Relaxed structures: Hg0.5625Zn0.4375Se/Hg0.5625Cd0.4375S on InP(001)

Each layer is strained to the substrate's lattice, and an alloy is one quasirandom cell.

A superlattice of the two layers (Cd11Hg26S24Se24Zn11), relaxed in r2SCAN:
96
Lattice="8.3226 0 0 0 8.3226 0 0 0 35.6484" pbc="T T T"
Hg 8.281 4.14 0.799
Zn 4.189 4.185 0.759
Hg 4.176 8.31 0.845
Hg 8.276 8.263 0.84
Se 2.199 4.272 2.207
Se 6.113 4.159 2.322
Se 2.067 8.229 2.437
Se 6.237 0.014 2.535
Zn 2.101 6.171 3.735
Zn 6.222 6.181 3.736
Hg 2.086 2.182 3.837
Zn 6.217 2.163 3.766
Se 4.163 6.097 5.098
Se 8.318 6.085 5.061
Se 8.167 2.186 5.25
Se 4.305 2.178 5.281
Zn 8.283 4.194 6.639
Hg 8.233 8.216 6.643
Zn 4.193 4.192 6.651
Hg 4.17 8.221 6.654
Se 2.08 4.22 7.917
Se 6.237 4.321 8.054
Se 2.054 0.05 8.208
Se 6.204 8.21 8.359
Hg 6.273 2.216 9.66
Hg 2.155 2.265 9.691
Hg 2.122 6.224 9.73
Zn 6.222 6.17 9.684
Se 8.189 6.127 11.118
Se 4.309 6.067 11.23
Se 0.033 2.049 11.274
Se 4.201 2.229 11.375
Hg 4.198 8.266 12.716
Zn 4.201 4.192 12.832
Hg 8.219 8.177 12.771
Hg 8.234 4.12 12.894
Se 2.197 4.312 14.238
Se 2.071 8.172 14.308
Se 6.089 4.166 14.423
Se 6.209 0.003 14.488
Hg 2.117 2.095 15.697
Zn 6.209 2.096 15.799
Zn 2.114 6.224 15.77
Zn 6.208 6.235 15.787
Se 0.005 6.208 17.066
Se 8.221 2.108 17.177
Se 4.151 6.216 17.151
Se 4.264 2.089 17.262
Hg 8.304 8.282 18.73
Cd 4.175 4.186 18.84
Hg 8.298 4.198 18.81
Hg 4.173 8.275 18.831
S 2.08 4.189 20.271
S 6.231 4.185 20.321
S 2.052 8.311 20.269
S 6.266 8.299 20.312
Hg 2.078 2.084 21.745
Cd 6.249 2.074 21.734
Cd 6.247 6.249 21.802
Cd 2.074 6.254 21.761
S 4.179 2.1 23.22
S 8.308 2.1 23.227
S 0.01 6.223 23.237
S 4.149 6.226 23.229
Hg 4.168 0.008 24.694
Hg 8.32 0.007 24.695
Cd -0.001 4.157 24.717
Cd 4.164 4.159 24.715
S 2.081 0.002 26.18
S 2.08 4.161 26.168
S 6.245 4.186 26.179
S 6.244 8.318 26.197
Hg 2.064 2.083 27.663
Hg 6.26 2.096 27.663
Hg 2.067 6.243 27.668
Cd 6.256 6.249 27.667
S 4.16 2.089 29.136
S 4.176 6.226 29.128
S 0.003 2.067 29.175
S 8.312 6.268 29.162
Hg 0.011 4.172 30.633
Cd 4.155 4.157 30.597
Hg 4.154 8.317 30.591
Hg 0.012 0.004 30.712
S 6.205 0.014 32.141
S 2.11 4.184 32.096
S 6.215 4.151 32.081
S 2.123 8.319 32.157
Cd 6.213 6.224 33.535
Hg 2.133 2.12 33.61
Cd 6.215 2.109 33.579
Cd 2.129 6.229 33.608
S 8.311 2.037 35.004
S 8.308 6.233 34.954
S 4.195 2.204 35.146
S 4.198 6.129 35.095
